Relaxed structures: I4/mmm CaO2(001) on P21/c TaON(11-1)

4 cells of CaO2(001) on 1 of TaON(11-1), with [010] along [101]; the film is strained by +0.4% and −3.5% in the plane and +1.7% along its normal. The learned potential PET-MAD placed the film on the substrate, for up to three pairs of terminations. DFT then relaxed up to 6 Å on each side of the interface, with the rest of the substrate held and the rest of the film rigid, and the same atoms of each slab alone.

The interface (24 Ca, 24 N, 72 O and 24 Ta atoms), relaxed in r2SCAN+rVV10:
144
Lattice="6.5438 0 0 3.1038 6.3443 0 0 0 51.2" pbc="T T F"
O 4.089 2.143 6.637
N 1.186 1.317 6.935
N 5.754 4.385 6.979
O 5.665 0.135 7.393
Ta 5.869 2.36 7.404
Ta 4.271 5.789 7.647
O 2.901 4.214 7.686
Ta 2.66 2.187 7.982
Ta 7.475 5.063 7.95
N 3.007 0.143 8.416
N 7.354 3.153 8.654
O 4.774 2.341 9.002
O 3.967 6.031 9.578
N 7.826 5.365 9.967
N 2.562 2.02 10.152
Ta 5.969 6.264 10.457
Ta 7.719 3.397 10.698
O 5.7 4.272 10.668
Ta 4.399 2.723 10.924
O 6.407 1.862 11.01
Ta 9.214 6.247 11.197
N 3.019 4.136 11.453
N 4.255 0.787 11.68
O 1.554 0.071 12.012
O 7.421 3.72 12.684
N 4.733 3.007 13.018
N 9.066 6.002 13.249
Ta 2.867 3.895 13.506
O 2.597 1.918 13.737
Ta 4.587 1.079 13.779
Ta 1.284 0.357 13.981
O 6.378 5.863 14.024
Ta 6.108 3.886 14.255
N 6.453 1.779 14.512
N 4.242 4.774 14.743
O 8.098 4.061 15.076
O 4.317 1.366 15.749
N 1.629 0.652 16.083
N 5.963 3.648 16.314
Ta 6.307 1.541 16.571
Ta 4.587 5.069 16.844
O 9.141 5.908 16.801
Ta 7.828 4.348 17.046
O 3.274 3.509 17.089
Ta 3.004 1.532 17.32
N 6.453 5.769 17.577
N 7.683 2.42 17.807
O 4.994 1.707 18.141
O 4.317 5.356 18.814
N 8.16 4.643 19.146
N 2.852 1.288 19.378
Ta 6.303 5.531 19.617
O 6.02 3.567 19.846
Ta 1.47 2.706 19.925
Ta 4.707 2.028 20.126
O 6.707 1.151 20.153
Ta 3.003 5.508 20.363
N 3.321 3.408 20.645
N 4.582 0.07 20.854
O 5.005 5.732 21.226
O 7.692 3.004 21.877
N 5.045 2.292 22.204
N 2.847 5.253 22.381
Ta 4.91 0.33 22.834
Ta 3.187 3.212 22.783
O 2.962 1.176 23.127
Ta 4.692 5.959 23.15
O 6.755 5.235 23.4
Ta 6.485 3.04 23.532
N 6.65 0.985 23.782
N 4.62 4.125 23.885
O 1.828 3.29 24.22
O 6.108 3.147 25.623
O 6.591 6.204 25.996
Ca 8.262 4.542 26.148
O 3.452 6.166 26.15
O 3.344 2.928 26.402
Ca 5.175 1.252 26.882
O 6.867 2.843 26.871
Ca 4.947 4.489 27.006
Ca 1.975 1.261 27.082
O 6.729 5.927 27.477
O 3.279 5.962 27.638
O 3.725 2.694 27.82
O 1.815 1.327 29.506
O 5.185 1.346 29.508
O 5.122 4.51 29.508
O 8.277 4.465 29.503
Ca 3.458 2.917 30.144
Ca 3.364 6.051 30.166
Ca 6.681 6.076 30.271
Ca 6.741 2.904 30.452
O 1.883 1.302 31.003
O 5.155 1.302 31.003
O 5.071 4.474 31.003
O 8.343 4.474 31.003
O 3.477 2.888 32.867
O 6.749 2.888 32.867
O 3.393 6.06 32.867
O 6.665 6.06 32.867
Ca 1.883 1.302 33.621
Ca 5.155 1.302 33.621
Ca 5.071 4.474 33.621
Ca 8.343 4.474 33.621
O 3.477 2.888 34.376
O 6.749 2.888 34.376
O 3.393 6.06 34.376
O 6.665 6.06 34.376
O 1.883 1.302 36.24
O 5.155 1.302 36.24
O 5.071 4.474 36.24
O 8.343 4.474 36.24
Ca 3.477 2.888 36.995
Ca 6.749 2.888 36.995
Ca 3.393 6.061 36.995
Ca 6.665 6.061 36.995
O 1.883 1.302 37.75
O 5.155 1.302 37.75
O 5.071 4.474 37.75
O 8.343 4.474 37.75
O 3.477 2.888 39.614
O 6.749 2.888 39.614
O 3.393 6.06 39.614
O 6.665 6.06 39.614
Ca 1.878 1.306 40.351
Ca 5.15 1.306 40.351
Ca 5.066 4.478 40.351
Ca 8.338 4.478 40.351
O 3.471 2.896 41.116
O 6.742 2.896 41.116
O 3.387 6.068 41.116
O 6.658 6.068 41.116
O 1.883 1.292 43.015
O 5.155 1.292 43.015
O 5.071 4.465 43.015
O 8.343 4.465 43.015
Ca 3.478 2.88 43.705
Ca 6.75 2.88 43.705
Ca 3.394 6.052 43.705
Ca 6.665 6.052 43.705
O 1.885 1.293 44.528
O 5.157 1.293 44.528
O 5.073 4.465 44.528
O 8.345 4.465 44.528

The strained slab of I4/mmm CaO2(001) alone (24 Ca and 48 O atoms), relaxed in r2SCAN+rVV10:
72
Lattice="6.5438 0 0 3.1038 6.3443 0 0 0 32" pbc="T T F"
O 3.464 2.867 6.813
O 6.736 2.867 6.813
O 3.38 6.04 6.813
O 6.651 6.04 6.813
Ca 1.87 1.281 7.618
Ca 5.142 1.281 7.618
Ca 5.058 4.453 7.618
Ca 8.33 4.453 7.618
O 3.464 2.866 8.321
O 6.736 2.866 8.321
O 3.38 6.039 8.321
O 6.652 6.039 8.321
O 1.867 1.288 10.198
O 5.138 1.288 10.198
O 5.054 4.46 10.198
O 8.326 4.46 10.198
Ca 3.462 2.872 10.933
Ca 6.734 2.872 10.933
Ca 3.378 6.044 10.933
Ca 6.65 6.044 10.933
O 1.871 1.284 11.694
O 5.142 1.284 11.694
O 5.058 4.456 11.694
O 8.33 4.456 11.694
O 3.464 2.869 13.558
O 6.736 2.869 13.558
O 3.38 6.042 13.558
O 6.652 6.042 13.558
Ca 1.87 1.284 14.312
Ca 5.142 1.284 14.312
Ca 5.058 4.456 14.312
Ca 8.33 4.456 14.312
O 3.465 2.87 15.068
O 6.736 2.87 15.068
O 3.38 6.042 15.068
O 6.652 6.042 15.068
O 1.87 1.283 16.932
O 5.142 1.283 16.932
O 5.058 4.455 16.932
O 8.33 4.455 16.932
Ca 3.464 2.87 17.686
Ca 6.736 2.87 17.686
Ca 3.38 6.042 17.686
Ca 6.652 6.042 17.686
O 1.871 1.284 18.441
O 5.142 1.284 18.441
O 5.058 4.456 18.441
O 8.33 4.456 18.441
O 3.464 2.869 20.305
O 6.736 2.869 20.305
O 3.38 6.042 20.305
O 6.652 6.042 20.305
Ca 1.865 1.287 21.042
Ca 5.137 1.287 21.042
Ca 5.053 4.46 21.042
Ca 8.325 4.46 21.042
O 3.458 2.877 21.808
O 6.73 2.877 21.808
O 3.374 6.05 21.808
O 6.646 6.05 21.808
O 1.871 1.274 23.706
O 5.143 1.274 23.706
O 5.058 4.446 23.706
O 8.33 4.446 23.706
Ca 3.465 2.861 24.396
Ca 6.737 2.861 24.396
Ca 3.381 6.034 24.396
Ca 6.653 6.034 24.396
O 1.872 1.274 25.219
O 5.144 1.274 25.219
O 5.06 4.446 25.219
O 8.332 4.446 25.219
